Relaxed structures: P-3m1 Sb2Te(0001) on C2/c SrSiO3(10-1)

6 cells of Sb2Te(0001) on 1 of SrSiO3(10-1), with [1-100] along [010]; the film is strained by +1.1% and −4.8% in the plane and +3.1% along its normal. The learned potential PET-MAD placed the film on the substrate, for up to three pairs of terminations. DFT then relaxed up to 6 Å on each side of the interface, with the rest of the substrate held and the rest of the film rigid, and the same atoms of each slab alone.

The interface (72 O, 36 Sb, 24 Si, 24 Sr and 18 Te atoms), relaxed in r2SCAN+rVV10:
174
Lattice="7.1194 0 0 0 13.0894 0 0 0 50.4" pbc="T T F"
O 2.652 4.014 6.858
O 0.899 10.55 6.857
Sr 1.597 2.084 7.848
Sr 1.968 8.631 7.848
Si 3.199 4.836 8.073
Si 0.361 11.38 8.072
O 4.858 4.779 8.297
O 5.822 11.328 8.301
O 2.848 6.376 8.407
O 0.72 12.918 8.402
O 6.605 2.725 8.54
O 4.081 9.27 8.534
Si 5.866 3.917 9.281
Si 4.815 10.461 9.281
Sr 5.453 0.608 9.42
O 2.6 3.989 9.432
Sr 5.224 7.15 9.419
O 0.963 10.532 9.43
O 2.925 1.468 10.031
O 0.639 8.012 10.028
O 6.627 5.027 10.15
O 4.05 11.567 10.15
O 4.903 3.101 10.39
O 5.778 9.644 10.387
Si 3.258 2.953 10.544
Si 0.304 9.496 10.542
Sr 1.66 5.887 10.85
Sr 1.899 12.432 10.849
O 6.477 0.153 11.508
O 4.201 6.697 11.509
O 2.894 3.55 11.972
O 0.666 10.095 11.97
Sr 5.401 4.478 12.559
Sr 5.278 11.023 12.559
Si 6.816 0.875 12.884
Si 3.863 7.42 12.884
O 1.352 0.754 13.069
O 2.208 7.298 13.069
O 0.46 5.364 13.225
O 3.1 11.909 13.225
O 6.443 2.378 13.263
O 4.236 8.922 13.263
Sr 1.78 3.199 14.103
Si 1.192 6.471 14.103
O 4.501 6.471 14.103
Sr 1.78 9.743 14.103
Si 2.368 13.016 14.103
O 6.178 13.016 14.103
O 4.236 4.02 14.944
O 6.443 10.565 14.944
O 3.1 1.034 14.982
O 0.46 7.578 14.982
O 2.208 5.644 15.137
O 1.352 12.189 15.137
Si 3.863 5.522 15.322
Si 6.816 12.067 15.322
Sr 5.278 1.92 15.648
Sr 5.401 8.464 15.648
O 0.657 2.791 16.262
O 2.903 9.335 16.262
O 4.216 6.254 16.695
O 6.463 12.799 16.695
Sr 1.841 0.581 17.31
Sr 1.718 7.125 17.31
Si 0.303 3.523 17.635
Si 3.256 10.068 17.635
O 5.767 3.401 17.82
O 4.912 9.946 17.82
O 4.02 1.466 17.976
O 0.676 5.025 18.014
O 6.659 8.011 17.976
O 2.884 11.57 18.014
O 0.942 2.574 18.854
Si 4.751 2.574 18.854
Sr 5.34 5.846 18.854
O 2.618 9.118 18.854
Si 5.928 9.118 18.854
Sr 5.34 12.391 18.854
O 0.676 0.122 19.695
O 4.02 3.681 19.733
O 2.884 6.667 19.695
O 6.659 10.226 19.733
O 5.767 1.747 19.889
O 4.912 8.291 19.889
Si 0.303 1.625 20.073
Si 3.256 8.169 20.073
Sr 1.84 4.577 20.413
Sr 1.724 11.122 20.405
O 6.437 5.501 21.009
O 4.227 12.055 20.964
O 0.654 2.355 21.448
O 2.906 8.899 21.446
Sr 5.242 3.209 22.093
Sr 5.458 9.734 22.079
Si 6.818 6.141 22.419
Si 3.869 12.69 22.379
O 2.228 12.531 22.545
O 1.344 5.981 22.564
O 3.077 4.056 22.787
O 0.494 10.605 22.785
O 4.204 1.09 22.876
O 6.497 7.637 22.904
O 4.54 11.677 23.506
Sr 1.696 1.93 23.554
O 6.16 5.148 23.573
Sr 1.883 8.466 23.558
Si 1.252 11.722 23.646
Si 2.335 5.178 23.658
O 3.096 6.37 24.378
O 4.276 9.252 24.413
O 0.514 12.919 24.382
O 6.423 2.719 24.456
O 2.275 10.871 24.631
O 1.318 4.332 24.653
Si 3.93 10.776 24.799
Si 6.784 4.237 24.855
Sr 5.528 0.499 25.087
Sr 5.183 7.073 25.142
O 6.257 4.987 26.146
O 4.494 11.53 26.065
Sb 0.334 3.003 28.007
Sb 3.88 5.173 27.986
Sb 0.355 7.41 27.996
Sb 3.914 9.564 28.026
Sb 0.352 11.774 28.034
Sb 3.857 0.874 28.129
Sb 1.474 5.208 29.528
Sb 1.429 0.854 29.642
Sb 5.052 3.058 29.582
Sb 5.037 7.347 29.562
Sb 1.483 9.565 29.574
Sb 5.059 11.737 29.576
Sb 6.14 0.847 31.966
Sb 2.578 3.027 31.962
Sb 6.136 5.216 31.962
Sb 2.578 7.394 31.958
Sb 6.138 9.569 31.958
Sb 2.581 11.756 31.962
Sb 3.714 0.846 33.509
Sb 0.154 3.027 33.509
Sb 3.714 5.209 33.509
Sb 0.154 7.39 33.509
Sb 3.714 9.572 33.509
Sb 0.154 11.754 33.509
Te 1.425 0.847 36.188
Te 4.985 3.029 36.188
Te 1.425 5.21 36.188
Te 4.985 7.392 36.188
Te 1.425 9.574 36.188
Te 4.985 11.755 36.188
Sb 6.139 0.847 37.916
Sb 2.58 3.029 37.916
Sb 6.139 5.21 37.916
Sb 2.58 7.392 37.916
Sb 6.139 9.574 37.916
Sb 2.58 11.755 37.916
Te 3.666 0.85 39.887
Te 0.107 3.032 39.887
Te 3.666 5.213 39.887
Te 0.107 7.395 39.887
Te 3.666 9.576 39.887
Te 0.107 11.758 39.887
Sb 1.227 0.852 41.898
Sb 4.787 3.033 41.898
Sb 1.227 5.215 41.898
Sb 4.787 7.396 41.898
Sb 1.227 9.578 41.898
Sb 4.787 11.76 41.898
Te 5.917 0.844 43.607
Te 2.357 3.026 43.607
Te 5.917 5.207 43.607
Te 2.357 7.389 43.607
Te 5.917 9.57 43.607
Te 2.357 11.752 43.607

The strained slab of P-3m1 Sb2Te(0001) alone (36 Sb and 18 Te atoms), relaxed in r2SCAN+rVV10:
54
Lattice="7.1194 0 0 0 13.0894 0 0 0 28.8" pbc="T T F"
Sb 3.927 0.897 6.618
Sb 0.366 3.079 6.617
Sb 3.925 5.263 6.621
Sb 0.37 7.442 6.621
Sb 3.926 9.621 6.62
Sb 0.364 11.807 6.617
Sb 1.508 0.897 8.169
Sb 5.065 3.081 8.169
Sb 1.505 5.262 8.173
Sb 5.068 7.442 8.173
Sb 1.507 9.628 8.171
Sb 5.065 11.807 8.167
Sb 6.186 0.901 10.535
Sb 2.627 3.082 10.537
Sb 6.187 5.263 10.537
Sb 2.627 7.445 10.535
Sb 6.185 9.628 10.536
Sb 2.627 11.808 10.537
Sb 3.761 0.898 12.085
Sb 0.202 3.08 12.085
Sb 3.761 5.261 12.085
Sb 0.202 7.443 12.085
Sb 3.761 9.624 12.085
Sb 0.202 11.806 12.085
Te 1.472 0.9 14.763
Te 5.032 3.081 14.763
Te 1.472 5.263 14.763
Te 5.032 7.444 14.763
Te 1.472 9.626 14.763
Te 5.032 11.808 14.763
Sb 6.187 0.9 16.491
Sb 2.627 3.081 16.491
Sb 6.187 5.263 16.491
Sb 2.627 7.445 16.491
Sb 6.187 9.626 16.491
Sb 2.627 11.808 16.491
Te 3.714 0.903 18.463
Te 0.154 3.084 18.463
Te 3.714 5.266 18.463
Te 0.154 7.447 18.463
Te 3.714 9.629 18.463
Te 0.154 11.81 18.463
Sb 1.275 0.904 20.474
Sb 4.834 3.086 20.474
Sb 1.275 5.267 20.474
Sb 4.834 7.449 20.474
Sb 1.275 9.63 20.474
Sb 4.834 11.812 20.474
Te 5.964 0.897 22.183
Te 2.405 3.078 22.183
Te 5.964 5.26 22.183
Te 2.405 7.441 22.183
Te 5.964 9.623 22.183
Te 2.405 11.805 22.183

The interface (72 O, 36 Sb, 24 Si, 24 Sr and 18 Te atoms), relaxed in r2SCAN+rVV10:
174
Lattice="7.1194 0 0 0 13.0894 0 0 0 50.4" pbc="T T F"
O 2.652 4.014 6.857
O 0.899 10.55 6.856
Sr 1.597 2.084 7.847
Sr 1.968 8.631 7.846
Si 3.199 4.836 8.072
Si 0.361 11.38 8.071
O 4.858 4.779 8.296
O 5.822 11.328 8.3
O 2.848 6.376 8.406
O 0.72 12.918 8.4
O 6.605 2.725 8.539
O 4.081 9.27 8.532
Si 5.866 3.917 9.28
Si 4.815 10.461 9.28
Sr 5.453 0.608 9.419
O 2.6 3.989 9.431
Sr 5.224 7.15 9.418
O 0.963 10.532 9.428
O 2.925 1.468 10.03
O 0.639 8.012 10.027
O 6.627 5.027 10.149
O 4.05 11.567 10.149
O 4.903 3.101 10.389
O 5.778 9.644 10.386
Si 3.258 2.953 10.543
Si 0.304 9.496 10.541
Sr 1.66 5.887 10.849
Sr 1.899 12.432 10.848
O 6.477 0.153 11.507
O 4.201 6.697 11.508
O 2.894 3.55 11.971
O 0.666 10.095 11.969
Sr 5.401 4.478 12.558
Sr 5.278 11.023 12.558
Si 6.816 0.875 12.883
Si 3.863 7.42 12.883
O 1.352 0.754 13.068
O 2.208 7.298 13.068
O 0.46 5.364 13.224
O 3.1 11.909 13.224
O 6.443 2.378 13.262
O 4.236 8.922 13.262
Sr 1.78 3.199 14.102
Si 1.192 6.471 14.102
O 4.501 6.471 14.102
Sr 1.78 9.743 14.102
Si 2.368 13.016 14.102
O 6.178 13.016 14.102
O 4.236 4.02 14.942
O 6.443 10.565 14.942
O 3.1 1.034 14.981
O 0.46 7.578 14.981
O 2.208 5.644 15.136
O 1.352 12.189 15.136
Si 3.863 5.522 15.321
Si 6.816 12.067 15.321
Sr 5.278 1.92 15.646
Sr 5.401 8.464 15.646
O 0.657 2.791 16.261
O 2.903 9.335 16.261
O 4.216 6.254 16.694
O 6.463 12.799 16.694
Sr 1.841 0.581 17.309
Sr 1.718 7.125 17.309
Si 0.303 3.523 17.634
Si 3.256 10.068 17.634
O 5.767 3.401 17.819
O 4.912 9.946 17.819
O 4.02 1.466 17.975
O 0.676 5.025 18.013
O 6.659 8.011 17.975
O 2.884 11.57 18.013
O 0.942 2.574 18.853
Si 4.751 2.574 18.853
Sr 5.34 5.846 18.853
O 2.618 9.118 18.853
Si 5.928 9.118 18.853
Sr 5.34 12.391 18.853
O 0.676 0.122 19.693
O 4.02 3.681 19.732
O 2.884 6.667 19.693
O 6.659 10.226 19.732
O 5.767 1.747 19.887
O 4.912 8.291 19.887
Si 0.303 1.625 20.072
Si 3.256 8.169 20.072
Sr 1.839 4.577 20.408
Sr 1.724 11.121 20.403
O 6.453 5.502 20.992
O 4.225 12.046 20.97
O 0.653 2.349 21.449
O 2.907 8.893 21.449
Sr 5.229 3.18 22.089
Sr 5.465 9.714 22.082
Si 6.821 6.121 22.413
Si 3.869 12.666 22.392
O 1.346 5.959 22.576
O 2.227 12.504 22.562
O 3.073 4.03 22.814
O 0.495 10.579 22.811
O 4.2 1.064 22.897
O 6.497 7.611 22.916
O 6.153 5.109 23.544
O 4.542 11.647 23.513
Sr 1.69 1.906 23.551
Sr 1.887 8.444 23.558
Si 2.321 5.149 23.679
Si 1.26 11.694 23.67
O 6.417 2.68 24.441
O 3.071 6.34 24.417
O 4.277 9.219 24.418
O 0.53 12.889 24.418
O 1.295 4.305 24.667
O 2.286 10.843 24.652
Si 6.758 4.202 24.839
Si 3.944 10.744 24.812
Sr 5.537 0.467 25.101
Sr 5.174 7.033 25.132
O 6.191 4.946 26.111
O 4.525 11.484 26.075
Te 0.243 2.697 28.018
Te 3.774 4.943 28.002
Te 0.295 7.226 27.97
Te 3.849 9.254 28.035
Te 0.268 11.534 28.005
Te 3.784 0.702 28.069
Sb 4.932 2.802 29.731
Sb 1.418 4.951 29.68
Sb 4.934 7.139 29.734
Sb 1.395 9.309 29.707
Sb 4.989 11.498 29.686
Sb 1.328 0.615 29.756
Te 6.039 0.59 31.694
Te 2.484 2.819 31.696
Te 2.497 7.131 31.669
Te 6.055 9.341 31.678
Te 6.064 4.968 31.812
Te 2.511 11.502 31.782
Sb 3.59 0.603 33.714
Sb 0.031 2.784 33.714
Sb 3.59 4.966 33.714
Sb 0.031 7.148 33.714
Sb 3.59 9.329 33.714
Sb 0.031 11.511 33.714
Te 1.187 0.604 35.442
Te 4.747 2.785 35.442
Te 1.187 4.967 35.442
Te 4.747 7.148 35.442
Te 1.187 9.33 35.442
Te 4.747 11.511 35.442
Sb 6.012 0.608 38.116
Sb 2.452 2.789 38.116
Sb 6.012 4.971 38.116
Sb 2.452 7.152 38.116
Sb 6.012 9.334 38.116
Sb 2.452 11.516 38.116
Sb 3.587 0.607 39.664
Sb 0.027 2.788 39.664
Sb 3.587 4.97 39.664
Sb 0.027 7.151 39.664
Sb 3.587 9.333 39.664
Sb 0.027 11.514 39.664
Sb 1.147 0.609 42.027
Sb 4.707 2.791 42.027
Sb 1.147 4.972 42.027
Sb 4.707 7.154 42.027
Sb 1.147 9.335 42.027
Sb 4.707 11.517 42.027
Sb 5.843 0.608 43.578
Sb 2.284 2.789 43.578
Sb 5.843 4.971 43.578
Sb 2.284 7.152 43.578
Sb 5.843 9.334 43.578
Sb 2.284 11.515 43.578

The strained slab of P-3m1 Sb2Te(0001) alone (36 Sb and 18 Te atoms), relaxed in r2SCAN+rVV10:
54
Lattice="7.1194 0 0 0 13.0894 0 0 0 28.8" pbc="T T F"
Te 3.837 0.609 6.62
Te 0.277 2.79 6.62
Te 3.837 4.972 6.62
Te 0.277 7.153 6.62
Te 3.837 9.335 6.62
Te 0.277 11.517 6.62
Sb 1.419 0.608 8.322
Sb 4.978 2.789 8.322
Sb 1.419 4.971 8.322
Sb 4.978 7.152 8.322
Sb 1.419 9.334 8.322
Sb 4.978 11.515 8.322
Te 6.084 0.609 10.318
Te 2.524 2.79 10.318
Te 6.084 4.972 10.318
Te 2.524 7.154 10.318
Te 6.084 9.335 10.318
Te 2.524 11.517 10.318
Sb 3.622 0.608 12.305
Sb 0.062 2.789 12.305
Sb 3.622 4.971 12.305
Sb 0.062 7.152 12.305
Sb 3.622 9.334 12.305
Sb 0.062 11.515 12.305
Te 1.219 0.608 14.034
Te 4.779 2.79 14.034
Te 1.219 4.971 14.034
Te 4.779 7.153 14.034
Te 1.219 9.335 14.034
Te 4.779 11.516 14.034
Sb 6.044 0.613 16.708
Sb 2.484 2.794 16.708
Sb 6.044 4.976 16.708
Sb 2.484 7.157 16.708
Sb 6.044 9.339 16.708
Sb 2.484 11.52 16.708
Sb 3.618 0.611 18.256
Sb 0.059 2.793 18.256
Sb 3.618 4.974 18.256
Sb 0.059 7.156 18.256
Sb 3.618 9.337 18.256
Sb 0.059 11.519 18.256
Sb 1.179 0.614 20.619
Sb 4.738 2.795 20.619
Sb 1.179 4.977 20.619
Sb 4.738 7.159 20.619
Sb 1.179 9.34 20.619
Sb 4.738 11.522 20.619
Sb 5.875 0.612 22.17
Sb 2.315 2.794 22.17
Sb 5.875 4.976 22.17
Sb 2.315 7.157 22.17
Sb 5.875 9.339 22.17
Sb 2.315 11.52 22.17
